Relaxed structures: Ia-3 Mg3P2(100) on Fd-3m Si(100)

1 cell of Mg3P2(100) on 9 of Si(100), with [001] along [011]; the film is strained by −3.7% and −3.7% in the plane and +3.2% along its normal. The learned potential PET-MAD placed the film on the substrate, for up to three pairs of terminations. DFT then relaxed up to 6 Å on each side of the interface, with the rest of the substrate held and the rest of the film rigid, and the same atoms of each slab alone.

The strained slab of Ia-3 Mg3P2(100) alone (96 Mg and 64 P atoms), relaxed in r2SCAN+rVV10:
160
Lattice="11.5209 0 0 0 11.5209 0 0 0 40.32" pbc="T T F"
Mg 7.841 6.381 6.622
P 9.024 8.099 7.66
P 3.921 2.131 7.851
P 6.831 4.755 7.995
P 0.92 10.4 7.997
Mg 2.397 0.553 8.923
Mg 10.976 8.701 9.037
Mg 5.225 0.591 9.281
Mg 2.416 3.461 9.313
Mg 8.297 3.25 9.352
Mg 5.412 6.297 9.376
Mg 5.311 3.387 9.47
Mg 8.483 6.285 9.519
Mg 7.891 9.248 9.472
Mg 11.205 0.131 9.731
Mg 2.218 9.26 9.779
P 6.872 1.768 10.754
P 1.056 1.936 10.819
P 3.843 5.003 10.799
P 0.884 7.525 10.818
P 3.911 10.713 10.848
P 9.614 4.516 10.893
P 9.624 10.229 10.937
P 6.724 7.614 10.954
Mg 10.907 6.114 12.211
Mg 5.145 9.111 12.247
Mg 8.394 0.357 12.252
Mg 2.61 3.388 12.318
Mg 2.184 0.283 12.44
Mg 11.014 3.045 12.438
Mg 2.437 6.51 12.445
Mg 5.289 0.688 12.508
Mg 7.945 3.486 12.478
Mg 5.527 5.987 12.53
Mg 11.381 9.149 12.462
Mg 8.257 8.793 12.598
P 0.997 4.74 13.69
P 6.76 10.495 13.694
P 3.615 1.861 13.98
P 9.375 1.86 13.985
P 4.141 7.617 13.985
P 9.905 7.615 13.981
P 6.758 4.739 14.277
P 0.998 10.496 14.271
Mg 11.03 0.689 15.415
Mg 5.263 3.029 15.419
Mg 8.253 6.447 15.417
Mg 2.485 8.786 15.415
Mg 7.934 0.267 15.467
Mg 2.172 3.453 15.467
Mg 11.344 6.021 15.47
Mg 5.58 9.207 15.469
Mg 2.596 0.364 15.751
Mg 8.357 3.355 15.757
Mg 5.16 6.127 15.76
Mg 10.919 9.107 15.756
P 0.999 1.854 17.072
P 6.76 1.861 17.073
P 3.873 4.463 17.071
P 9.641 5.011 17.073
P 0.998 7.615 17.07
P 6.758 7.621 17.072
P 3.876 10.224 17.069
P 9.639 10.773 17.069
Mg 5.16 0.365 18.381
Mg 10.922 3.346 18.387
Mg 2.597 6.126 18.39
Mg 8.357 9.113 18.384
Mg 11.341 0.257 18.674
Mg 8.253 0.689 18.726
Mg 2.486 3.022 18.729
Mg 5.575 3.452 18.673
Mg 7.936 6.028 18.674
Mg 11.03 6.446 18.727
Mg 5.262 8.791 18.724
Mg 2.172 9.214 18.674
P 0.999 4.734 19.87
P 6.757 10.5 19.866
P 4.144 1.854 20.157
P 9.901 1.857 20.161
P 3.614 7.621 20.161
P 9.375 7.622 20.156
P 6.758 4.736 20.447
P 0.997 10.5 20.453
Mg 5.583 0.261 21.646
Mg 2.493 0.686 21.593
Mg 8.246 3.025 21.591
Mg 11.34 3.447 21.644
Mg 2.173 6.027 21.643
Mg 5.27 6.449 21.591
Mg 11.023 8.789 21.595
Mg 7.932 9.214 21.642
Mg 10.92 0.366 21.936
Mg 5.158 3.347 21.932
Mg 8.357 6.124 21.927
Mg 2.597 9.115 21.933
P 0.998 1.86 23.248
P 6.759 1.855 23.246
P 9.636 4.463 23.245
P 3.879 5.012 23.245
P 1 7.622 23.248
P 6.759 7.615 23.248
P 9.633 10.223 23.247
P 3.88 10.772 23.249
Mg 8.357 0.366 24.566
Mg 2.597 3.353 24.56
Mg 10.92 6.125 24.557
Mg 5.162 9.107 24.562
Mg 2.176 0.268 24.849
Mg 7.933 3.454 24.849
Mg 11.335 9.212 24.849
Mg 5.269 0.685 24.903
Mg 11.023 3.031 24.9
Mg 5.581 6.018 24.85
Mg 2.493 6.449 24.902
Mg 8.247 8.782 24.904
P 0.997 4.74 26.042
P 6.76 10.495 26.046
P 3.615 1.861 26.332
P 9.375 1.86 26.337
P 4.141 7.617 26.337
P 9.905 7.615 26.333
P 6.758 4.739 26.628
P 0.998 10.496 26.623
Mg 10.991 0.633 27.713
Mg 2.523 8.836 27.713
Mg 7.953 0.268 27.846
Mg 2.257 3.549 27.778
Mg 11.261 5.927 27.783
Mg 5.562 9.206 27.847
Mg 5.338 2.945 27.929
Mg 8.179 6.529 27.927
Mg 2.53 0.443 28.084
Mg 8.377 3.427 28.062
Mg 5.138 6.049 28.059
Mg 10.988 9.027 28.092
P 0.878 1.992 29.341
P 1.122 7.478 29.344
P 3.781 10.346 29.436
P 9.732 10.65 29.435
P 6.991 1.893 29.472
P 3.896 4.405 29.5
P 9.616 5.071 29.503
P 6.524 7.581 29.471
Mg 5.481 0.264 30.557
Mg 10.261 2.947 30.554
Mg 3.266 6.526 30.56
Mg 8.036 9.207 30.554
Mg 11.434 0.275 30.84
Mg 2.086 9.195 30.846
Mg 2.183 3.402 30.886
Mg 11.34 6.061 30.89
Mg 8.236 0.586 31.252
Mg 5.284 8.887 31.252
P 6.761 10.495 32.262
P 10.123 1.327 32.602
P 3.401 8.143 32.606
P 0.997 4.724 32.7
Mg 11.039 3.154 33.633
Mg 2.41 6.354 33.633
